Relaxed structures: R3m InSe(0001) on Cmcm Ta3N5(001)

6 cells of InSe(0001) on 4 of Ta3N5(001), with [1-210] along [100]; the film is strained by −2.0% and −3.7% in the plane and +2.0% along its normal. The learned potential PET-MAD placed the film on the substrate, for up to three pairs of terminations. DFT then relaxed up to 6 Å on each side of the interface, with the rest of the substrate held and the rest of the film rigid, and the same atoms of each slab alone.

The interface (36 In, 100 N, 36 Se and 60 Ta atoms), relaxed in r2SCAN+rVV10:
232
Lattice="3.874 0 0 0 20.4808 0 0 0 64" pbc="T T F"
N 1.934 2.02 7.197
N 3.871 7.14 7.197
N 1.934 12.26 7.197
N 3.871 17.38 7.197
Ta 3.871 1.461 7.463
Ta 1.934 6.581 7.463
Ta 3.871 11.702 7.463
Ta 1.934 16.822 7.463
N 1.935 4.817 7.92
N 3.872 9.937 7.92
N 1.935 15.057 7.92
N 3.872 20.177 7.92
Ta 1.936 3.241 9.023
Ta 3.873 8.361 9.023
Ta 1.936 13.481 9.023
Ta 3.873 18.601 9.023
N 3.873 2.507 9.132
N 1.936 7.627 9.132
N 3.873 12.748 9.132
N 1.936 17.868 9.132
N 1.939 4.658 10.53
N 0.002 9.778 10.53
N 1.939 14.898 10.53
N 0.002 20.018 10.53
N 1.937 1.987 10.934
N 3.873 7.107 10.934
N 1.937 12.227 10.934
N 3.873 17.347 10.934
Ta 0.002 1.381 11.132
Ta 1.94 6.501 11.132
Ta 0.002 11.621 11.132
Ta 1.94 16.741 11.132
Ta 1.937 3.752 12.344
Ta 0 8.872 12.344
Ta 1.937 13.992 12.344
Ta 0 19.112 12.344
N 0 3.158 12.484
N 1.937 8.278 12.484
N 0 13.398 12.484
N 1.937 18.518 12.484
N 0 0.482 12.952
N 1.937 5.602 12.952
N 0 10.722 12.952
N 1.937 15.842 12.952
Ta 0 2.016 14.296
N 1.937 2.694 14.296
Ta 1.937 7.136 14.296
N 0 7.814 14.296
Ta 0 12.257 14.296
N 1.937 12.934 14.296
Ta 1.937 17.377 14.296
N 0 18.054 14.296
N 0 0.482 15.64
N 1.937 5.602 15.64
N 0 10.722 15.64
N 1.937 15.842 15.64
N 0 3.158 16.107
N 1.937 8.278 16.107
N 0 13.398 16.107
N 1.937 18.518 16.107
Ta 1.937 3.752 16.247
Ta 0 8.872 16.247
Ta 1.937 13.992 16.247
Ta 0 19.112 16.247
Ta 0 1.369 17.48
Ta 1.937 6.489 17.48
Ta 0 11.609 17.48
Ta 1.937 16.729 17.48
N 1.937 1.963 17.62
N 0 7.083 17.62
N 1.937 12.203 17.62
N 0 17.323 17.62
N 1.937 4.639 18.088
N 0 9.759 18.088
N 1.937 14.879 18.088
N 0 19.999 18.088
N 0 2.426 19.432
Ta 1.937 3.104 19.432
N 1.937 7.547 19.432
Ta 0 8.224 19.432
N 0 12.667 19.432
Ta 1.937 13.344 19.432
N 1.937 17.787 19.432
Ta 0 18.464 19.432
N 1.937 4.639 20.776
N 0 9.759 20.776
N 1.937 14.879 20.776
N 0 19.999 20.776
N 1.937 1.963 21.243
N 0 7.083 21.243
N 1.937 12.203 21.243
N 0 17.323 21.243
Ta 0 1.369 21.383
Ta 1.937 6.489 21.383
Ta 0 11.609 21.383
Ta 1.937 16.729 21.383
Ta 1.937 3.752 22.616
Ta 0 8.872 22.616
Ta 1.937 13.992 22.616
Ta 0 19.112 22.616
N 0 3.158 22.756
N 1.937 8.278 22.756
N 0 13.398 22.756
N 1.937 18.518 22.756
N 0 0.482 23.224
N 1.937 5.602 23.224
N 0 10.722 23.224
N 1.937 15.842 23.224
Ta 0 2.016 24.568
N 1.937 2.694 24.568
Ta 1.937 7.136 24.568
N 0 7.814 24.568
Ta 0 12.257 24.568
N 1.937 12.934 24.568
Ta 1.937 17.377 24.568
N 0 18.054 24.568
N 0 0.482 25.912
N 1.937 5.602 25.912
N 0 10.722 25.912
N 1.937 15.842 25.912
N 0 3.158 26.379
N 1.937 8.278 26.379
N 0 13.398 26.379
N 1.937 18.518 26.379
Ta 1.937 3.752 26.519
Ta 0 8.872 26.519
Ta 1.937 13.992 26.519
Ta 0 19.112 26.519
Ta 0.019 1.387 27.722
Ta 1.947 6.513 27.724
Ta 3.855 11.627 27.722
Ta 1.927 16.753 27.724
N 1.962 1.974 27.918
N 0.009 7.1 27.933
N 1.911 12.214 27.918
N 3.865 17.34 27.933
N 1.969 4.656 28.328
N 0.01 9.774 28.342
N 1.905 14.896 28.328
N 3.864 20.014 28.342
N 0.067 2.481 29.712
N 1.953 7.61 29.743
N 3.807 12.722 29.712
N 1.921 17.85 29.743
Ta 2.004 3.224 29.788
Ta 0.008 8.365 29.823
Ta 1.87 13.465 29.788
Ta 3.866 18.605 29.823
N 1.946 4.774 30.962
N 3.796 9.896 31.02
N 1.927 15.014 30.962
N 0.077 20.136 31.02
Ta 0.093 1.448 31.41
Ta 1.959 6.54 31.42
Ta 3.78 11.689 31.41
Ta 1.915 16.78 31.42
N 2.041 1.999 31.555
N 0.033 7.109 31.613
N 1.832 12.239 31.555
N 3.841 17.349 31.613
Se 1.046 8.908 34.084
Se 2.825 19.149 34.084
Se 2.708 5.5 34.166
Se 1.163 15.74 34.166
Se 0.638 2.038 34.255
Se 3.234 12.278 34.255
In 2.605 0.827 35.545
In 0.789 4.352 35.5
In 2.969 7.796 35.465
In 1.267 11.067 35.546
In 3.082 14.592 35.5
In 0.903 18.037 35.465
In 2.889 0.908 38.295
In 0.955 4.327 38.287
In 2.909 7.751 38.262
In 0.981 11.148 38.296
In 2.915 14.568 38.287
In 0.961 17.991 38.262
Se 0.967 2.068 39.612
Se 2.903 5.481 39.612
Se 0.967 8.895 39.612
Se 2.903 12.308 39.612
Se 0.967 15.722 39.612
Se 2.903 19.135 39.612
Se 2.903 3.205 42.769
Se 0.966 6.618 42.769
Se 2.903 10.032 42.769
Se 0.966 13.445 42.769
Se 2.903 16.858 42.769
Se 0.966 20.272 42.769
In 0.966 2.053 44.1
In 2.903 5.467 44.1
In 0.966 8.88 44.1
In 2.903 12.294 44.1
In 0.966 15.707 44.1
In 2.903 19.121 44.1
In 0.967 2.057 46.882
In 2.904 5.47 46.882
In 0.967 8.883 46.882
In 2.904 12.297 46.882
In 0.967 15.71 46.882
In 2.904 19.124 46.882
Se 2.903 3.206 48.213
Se 0.967 6.619 48.213
Se 2.903 10.033 48.213
Se 0.967 13.446 48.213
Se 2.903 16.86 48.213
Se 0.967 20.273 48.213
Se 2.903 0.929 51.37
Se 0.966 4.343 51.37
Se 2.903 7.756 51.37
Se 0.966 11.169 51.37
Se 2.903 14.583 51.37
Se 0.966 17.996 51.37
In 2.903 3.191 52.701
In 0.966 6.605 52.701
In 2.903 10.018 52.701
In 0.966 13.432 52.701
In 2.903 16.845 52.701
In 0.966 20.259 52.701
In 2.911 3.199 55.484
In 0.974 6.612 55.484
In 2.911 10.026 55.484
In 0.974 13.439 55.484
In 2.911 16.853 55.484
In 0.974 20.266 55.484
Se 2.91 0.94 56.815
Se 0.974 4.354 56.815
Se 2.91 7.767 56.815
Se 0.974 11.18 56.815
Se 2.91 14.594 56.815
Se 0.974 18.007 56.815

The strained slab of R3m InSe(0001) alone (36 In and 36 Se atoms), relaxed in r2SCAN+rVV10:
72
Lattice="3.874 0 0 0 20.4808 0 0 0 35.84" pbc="T T F"
Se 0.969 2.098 6.598
Se 2.906 5.511 6.598
Se 0.969 8.925 6.598
Se 2.906 12.338 6.598
Se 0.969 15.752 6.598
Se 2.906 19.165 6.598
In 2.905 0.944 7.929
In 0.968 4.358 7.929
In 2.905 7.771 7.929
In 0.968 11.185 7.929
In 2.905 14.598 7.929
In 0.968 18.012 7.929
In 2.9 0.937 10.71
In 0.963 4.351 10.71
In 2.9 7.764 10.71
In 0.963 11.178 10.71
In 2.9 14.591 10.71
In 0.963 18.005 10.71
Se 0.962 2.092 12.04
Se 2.899 5.506 12.04
Se 0.962 8.919 12.04
Se 2.899 12.333 12.04
Se 0.962 15.746 12.04
Se 2.899 19.16 12.04
Se 2.899 3.229 15.197
Se 0.962 6.643 15.197
Se 2.899 10.056 15.197
Se 0.962 13.47 15.197
Se 2.899 16.883 15.197
Se 0.962 20.296 15.197
In 0.962 2.078 16.528
In 2.898 5.491 16.528
In 0.962 8.905 16.528
In 2.898 12.318 16.528
In 0.962 15.732 16.528
In 2.898 19.145 16.528
In 0.963 2.081 19.309
In 2.9 5.494 19.309
In 0.963 8.908 19.309
In 2.9 12.321 19.309
In 0.963 15.735 19.309
In 2.9 19.148 19.309
Se 2.899 3.23 20.641
Se 0.962 6.644 20.641
Se 2.899 10.057 20.641
Se 0.962 13.471 20.641
Se 2.899 16.884 20.641
Se 0.962 20.298 20.641
Se 2.899 0.953 23.797
Se 0.962 4.367 23.797
Se 2.899 7.78 23.797
Se 0.962 11.194 23.797
Se 2.899 14.607 23.797
Se 0.962 18.021 23.797
In 2.898 3.216 25.129
In 0.962 6.629 25.129
In 2.898 10.043 25.129
In 0.962 13.456 25.129
In 2.898 16.87 25.129
In 0.962 20.283 25.129
In 2.907 3.223 27.912
In 0.97 6.637 27.912
In 2.907 10.05 27.912
In 0.97 13.464 27.912
In 2.907 16.877 27.912
In 0.97 20.291 27.912
Se 2.906 0.964 29.242
Se 0.969 4.378 29.242
Se 2.906 7.791 29.242
Se 0.969 11.205 29.242
Se 2.906 14.618 29.242
Se 0.969 18.032 29.242
